Relaxed structures from a DFT study of Si2 adsorbed on Ru(10-15)

They can include metastable forms and reference structures, such as a clean host or a free molecule. Learned potentials proposed many of the starting structures, and made any amorphous part.

A slab (Ru80Si2), relaxed in rev-vdW-DF2 with the first 40 atoms held:
82
Lattice="12.5651 0 0 -1.1695 10.7792 0 0 0 22.5" pbc="T T F"
Ru 6.883 0.747 6
Ru 6.591 3.442 6
Ru 6.299 6.136 6
Ru 6.006 8.831 6
Ru 0.308 0.034 6.134
Ru 0.016 2.728 6.134
Ru -0.276 5.423 6.134
Ru -0.569 8.118 6.134
Ru 4.544 1.856 6.804
Ru 4.252 4.551 6.804
Ru 3.96 7.246 6.804
Ru 3.667 9.941 6.804
Ru 10.535 1.143 6.937
Ru 10.242 3.838 6.937
Ru 9.95 6.533 6.937
Ru 9.657 9.227 6.937
Ru 2.498 0.271 7.607
Ru 2.205 2.966 7.607
Ru 1.913 5.661 7.607
Ru 1.621 8.355 7.607
Ru 8.196 2.252 7.741
Ru 7.903 4.947 7.741
Ru 7.611 7.642 7.741
Ru 7.318 10.337 7.741
Ru 0.159 1.381 8.411
Ru -0.134 4.075 8.411
Ru -0.426 6.77 8.411
Ru -0.718 9.465 8.411
Ru 6.149 0.667 8.544
Ru 5.857 3.362 8.544
Ru 5.564 6.057 8.544
Ru 5.272 8.752 8.544
Ru 10.385 2.49 9.214
Ru 10.092 5.185 9.214
Ru 9.8 7.88 9.214
Ru 9.508 10.574 9.214
Ru 3.81 1.777 9.348
Ru 3.518 4.471 9.348
Ru 3.225 7.166 9.348
Ru 2.933 9.861 9.348
Ru 8.317 0.914 10.004
Ru 8.028 3.611 9.993
Ru 7.739 6.279 9.993
Ru 7.442 8.975 10.003
Ru 1.767 0.192 10.131
Ru 1.472 2.887 10.124
Ru 1.185 5.581 10.113
Ru 0.89 8.275 10.126
Ru 6.006 2.016 10.809
Ru 5.706 4.709 10.813
Ru 5.423 7.406 10.81
Ru 5.144 10.102 10.823
Ru 11.684 3.988 10.947
Ru 11.39 6.695 10.947
Ru 11.977 1.293 10.96
Ru 11.098 9.389 10.96
Ru 3.932 0.424 11.656
Ru 9.631 2.469 11.68
Ru 3.629 3.112 11.657
Ru 9.331 5.102 11.73
Ru 3.34 5.82 11.655
Ru 9.059 7.738 11.68
Ru 3.052 8.517 11.654
Ru 8.76 10.493 11.653
Ru 1.294 4.244 12.33
Ru 1.003 6.91 12.331
Ru 1.569 1.533 12.351
Ru 0.691 9.616 12.351
Ru 7.252 3.536 12.48
Ru 6.962 6.188 12.481
Ru 7.58 0.834 12.584
Ru 6.704 8.899 12.583
Ru 11.86 2.655 13.126
Ru 11.601 5.348 13.095
Ru 11.277 8.033 13.126
Ru 5.314 1.944 13.24
Ru 5.007 4.633 13.239
Ru 4.73 7.328 13.241
Ru 4.435 10.025 13.245
Ru 10.942 10.729 13.165
Si 9.905 1.156 13.682
Si 9.046 9.078 13.682

A slab (Ru80Si2), relaxed in rev-vdW-DF2 with the first 40 atoms held:
82
Lattice="12.5651 0 0 -1.1695 10.7792 0 0 0 22.5" pbc="T T F"
Ru 6.883 0.747 6
Ru 6.591 3.442 6
Ru 6.299 6.136 6
Ru 6.006 8.831 6
Ru 0.308 0.034 6.134
Ru 0.016 2.728 6.134
Ru -0.276 5.423 6.134
Ru -0.569 8.118 6.134
Ru 4.544 1.856 6.804
Ru 4.252 4.551 6.804
Ru 3.96 7.246 6.804
Ru 3.667 9.941 6.804
Ru 10.535 1.143 6.937
Ru 10.242 3.838 6.937
Ru 9.95 6.533 6.937
Ru 9.657 9.227 6.937
Ru 2.498 0.271 7.607
Ru 2.205 2.966 7.607
Ru 1.913 5.661 7.607
Ru 1.621 8.355 7.607
Ru 8.196 2.252 7.741
Ru 7.903 4.947 7.741
Ru 7.611 7.642 7.741
Ru 7.318 10.337 7.741
Ru 0.159 1.381 8.411
Ru -0.134 4.075 8.411
Ru -0.426 6.77 8.411
Ru -0.718 9.465 8.411
Ru 6.149 0.667 8.544
Ru 5.857 3.362 8.544
Ru 5.564 6.057 8.544
Ru 5.272 8.752 8.544
Ru 10.385 2.49 9.214
Ru 10.092 5.185 9.214
Ru 9.8 7.88 9.214
Ru 9.508 10.574 9.214
Ru 3.81 1.777 9.348
Ru 3.518 4.471 9.348
Ru 3.225 7.166 9.348
Ru 2.933 9.861 9.348
Ru 8.335 0.91 10.016
Ru 8.061 3.598 10.006
Ru 7.76 6.297 10.011
Ru 7.471 8.988 10.001
Ru 1.758 0.191 10.124
Ru 1.47 2.886 10.111
Ru 1.184 5.581 10.125
Ru 0.884 8.275 10.111
Ru 5.988 2.025 10.803
Ru 5.71 4.706 10.795
Ru 5.415 7.408 10.796
Ru 5.116 10.088 10.803
Ru 11.975 1.316 10.927
Ru 11.672 3.992 10.939
Ru 11.383 6.688 10.938
Ru 11.098 9.367 10.929
Ru 3.96 0.431 11.553
Ru 3.623 3.128 11.645
Ru 3.344 5.816 11.641
Ru 3.039 8.499 11.646
Ru 9.625 2.407 11.745
Ru 9.331 5.101 11.746
Ru 9.042 7.8 11.745
Ru 8.704 10.49 11.744
Ru 1.272 4.232 12.332
Ru 0.984 6.917 12.332
Ru 1.585 1.534 12.406
Ru 0.705 9.618 12.406
Ru 7.522 0.816 12.495
Ru 7.281 3.527 12.468
Ru 6.958 6.208 12.472
Ru 6.696 8.896 12.471
Ru 11.877 2.679 13.093
Ru 11.6 5.35 13.081
Ru 11.297 8.014 13.093
Ru 10.892 10.726 13.074
Ru 5.023 4.633 13.225
Ru 4.73 7.33 13.228
Ru 5.301 1.97 13.273
Ru 4.432 9.994 13.271
Si 3.483 0.372 13.909
Si 1.264 0.137 14.577
